Relaxed structures from a DFT study of benzene adsorbed on bare Ru(0001)

They can include metastable forms and reference structures, such as a clean host or a free molecule. Learned potentials proposed many of the starting structures, and made any amorphous part.

A slab (C6H6Ru64), relaxed in rev-vdW-DF2 with the first 32 atoms held:
76
Lattice="10.8452 0 0 -5.4226 9.3922 0 0 0 27.1431" pbc="T T F"
Ru 0 1.565 5.026
Ru 2.711 1.565 5.026
Ru 5.423 1.565 5.026
Ru 8.134 1.565 5.026
Ru -1.356 3.914 5.026
Ru 1.356 3.914 5.026
Ru 4.066 3.914 5.026
Ru 6.779 3.914 5.026
Ru -2.711 6.262 5.026
Ru 0 6.262 5.026
Ru 2.711 6.262 5.026
Ru 5.423 6.262 5.026
Ru -4.066 8.609 5.026
Ru -1.356 8.609 5.026
Ru 1.356 8.609 5.026
Ru 4.066 8.609 5.026
Ru 1.356 0.783 7.164
Ru 4.066 0.783 7.164
Ru 6.779 0.783 7.164
Ru 9.49 0.783 7.164
Ru 0 3.131 7.164
Ru 2.711 3.131 7.164
Ru 5.423 3.131 7.164
Ru 8.134 3.131 7.164
Ru -1.356 5.479 7.164
Ru 1.356 5.479 7.164
Ru 4.066 5.479 7.164
Ru 6.779 5.479 7.164
Ru -2.711 7.827 7.164
Ru 0 7.827 7.164
Ru 2.711 7.827 7.164
Ru 5.423 7.827 7.164
Ru 0.011 1.558 9.296
Ru 2.721 1.562 9.307
Ru 5.431 1.561 9.306
Ru 8.139 1.558 9.295
Ru -1.347 3.906 9.285
Ru 1.359 3.912 9.301
Ru 4.075 3.907 9.307
Ru 6.791 3.911 9.302
Ru -2.706 6.259 9.286
Ru 0.011 6.258 9.285
Ru 2.723 6.256 9.295
Ru 5.426 6.256 9.294
Ru -4.061 8.609 9.295
Ru -1.347 8.601 9.302
Ru 1.365 8.609 9.295
Ru 4.073 8.606 9.267
Ru 0.012 3.163 11.349
Ru 8.133 3.164 11.347
Ru 1.333 5.452 11.348
Ru 6.809 5.454 11.347
Ru -2.674 7.812 11.347
Ru -0.029 7.811 11.347
Ru 1.398 0.803 11.369
Ru 4.073 0.767 11.356
Ru 6.751 0.798 11.372
Ru 9.498 0.815 11.399
Ru 2.708 3.133 11.357
Ru 5.44 3.133 11.355
Ru 4.07 5.433 11.369
Ru -1.352 5.477 11.356
Ru 2.688 7.803 11.398
Ru 5.459 7.806 11.388
C 4.055 7.181 13.485
C 5.314 7.885 13.536
C 2.82 9.33 13.485
C 5.298 9.327 13.486
C 9.483 0.67 13.551
C 2.802 7.889 13.55
H 0.798 0.464 13.764
H 7.32 0.472 13.763
H 4.054 6.118 13.765
H 9.485 1.681 13.962
H 1.925 7.385 13.962
H 6.188 7.378 13.954

A slab (C6H6Ru64), relaxed in vdW-DF2 with the first 32 atoms held:
76
Lattice="11.1785 0 0 -5.5893 9.6809 0 0 0 27.9774" pbc="T T F"
Ru 0 1.613 5.181
Ru 2.795 1.613 5.181
Ru 5.589 1.613 5.181
Ru 8.384 1.613 5.181
Ru -1.398 4.034 5.181
Ru 1.398 4.034 5.181
Ru 4.191 4.034 5.181
Ru 6.987 4.034 5.181
Ru -2.795 6.455 5.181
Ru 0 6.455 5.181
Ru 2.795 6.455 5.181
Ru 5.589 6.455 5.181
Ru -4.191 8.874 5.181
Ru -1.398 8.874 5.181
Ru 1.398 8.874 5.181
Ru 4.191 8.874 5.181
Ru 1.398 0.807 7.384
Ru 4.191 0.807 7.384
Ru 6.987 0.807 7.384
Ru 9.782 0.807 7.384
Ru 0 3.227 7.384
Ru 2.795 3.227 7.384
Ru 5.589 3.227 7.384
Ru 8.384 3.227 7.384
Ru -1.398 5.647 7.384
Ru 1.398 5.647 7.384
Ru 4.191 5.647 7.384
Ru 6.987 5.647 7.384
Ru -2.795 8.068 7.384
Ru 0 8.068 7.384
Ru 2.795 8.068 7.384
Ru 5.589 8.068 7.384
Ru 0.003 1.605 9.588
Ru 2.803 1.61 9.586
Ru 5.596 1.61 9.585
Ru 8.393 1.605 9.585
Ru -1.391 4.028 9.568
Ru 1.4 4.032 9.582
Ru 4.199 4.029 9.585
Ru 6.997 4.032 9.583
Ru -2.789 6.452 9.57
Ru 0.009 6.45 9.568
Ru 2.804 6.454 9.585
Ru 5.592 6.457 9.588
Ru -4.191 8.871 9.586
Ru -1.389 8.866 9.583
Ru 1.411 8.87 9.587
Ru 4.197 8.871 9.57
Ru 1.454 0.835 11.697
Ru 4.199 0.79 11.699
Ru 6.944 0.834 11.697
Ru 2.789 3.229 11.698
Ru 5.606 3.233 11.698
Ru 0.011 3.259 11.693
Ru 8.381 3.263 11.692
Ru -1.395 5.646 11.704
Ru 1.372 5.62 11.693
Ru 4.192 5.585 11.696
Ru 7.016 5.625 11.692
Ru -2.758 8.052 11.692
Ru -0.03 8.054 11.692
Ru 9.786 0.846 11.764
Ru 2.765 8.04 11.765
Ru 5.63 8.046 11.761
C 9.843 0.634 14.1
C 4.11 7.458 14.094
C 5.392 8.1 14.094
C 2.905 8.222 14.1
C 5.45 9.528 14.095
C 2.988 9.653 14.096
H 0.807 0.334 14.302
H 7.682 0.549 14.303
H 4.059 6.395 14.302
H 9.897 1.673 14.398
H 6.264 7.534 14.394
H 1.978 7.75 14.398
